Crystal record: Ca3Mg2Cu2Sb4 (P-3m1)

Ca3Mg2Cu2Sb4 was modelled from Ca3Mg2Cu2P4 (P-3m1; itself a constructed crystal) by replacing P by Sb.

Structure relaxed by r2SCAN in the program VASP. Also run on that structure: the hybrid HSE06 (VASP). Relaxed separately: PBEsol (Quantum ESPRESSO).

Computing times, on virtual CPUs of a shared Intel Xeon server
Method | k-points | One run
r2SCAN (VASP) | 8×8×2 | not given
PBEsol (Quantum ESPRESSO) | 8×8×2 | 3.5 min on 8 CPUs
ωB97X (VASP) | 4×4×1 | not given
HSE06 (VASP) | 4×4×1 | not given
One run is the wall time to compute the 11-atom cell from scratch, at fixed geometry with those k-points, plus any analysis of its bands, orbitals and charges, which differs between methods.

Spin-orbit coupling is left out of the properties listed below, though the crystal holds Sb. The thermal expansion is from quasi-harmonic theory to first order, for the perfect crystal. Against 74 measured crystals, r2SCAN's mean coefficient was typically 10% off, and one time in ten 30% or more. PBEsol's was no worse, at 9% and 21%. The phonons were computed in supercells, with k-meshes of their own. The learned potential's expansion is only a rough guide: typically 10% off PBEsol's, and at times a third or more.

Band gap (eV): r2SCAN gives 0.35, HSE06 gives 0.67, PBEsol gives 0.04
Formation energy (eV/atom): r2SCAN gives −0.819, PBEsol gives −0.693
Volume per atom (Å³): r2SCAN gives 25.55, PBEsol gives 24.57
Mean linear thermal expansion coefficient at 300 K (10⁻⁶/K): r2SCAN gives 13.8

In r2SCAN the gap is indirect; the valence edge is mainly Sb p and Cu d; the conduction edge is mainly Ca d and Cu d. ωB97X typically makes a semiconductor's gap 4.2 eV too wide. The hybrid ωB97X in the program VASP disagrees on the band gap, giving 4.42 eV.

At 0 K, r2SCAN finds no imaginary vibration at the zone centre.

The crystal is trigonal, P-3m1 (No. 164), with a = 4.525 Å, c = 15.850 Å. Its sites are Mg 2d (1/3, 2/3, 0.4384); Sb 2d (1/3, 2/3, 0.1283), 2d (2/3, 1/3, 0.3767); Ca 1a (0, 0, 0), 2c (0, 0, 0.2571); Cu 2d (2/3, 1/3, 0.1303).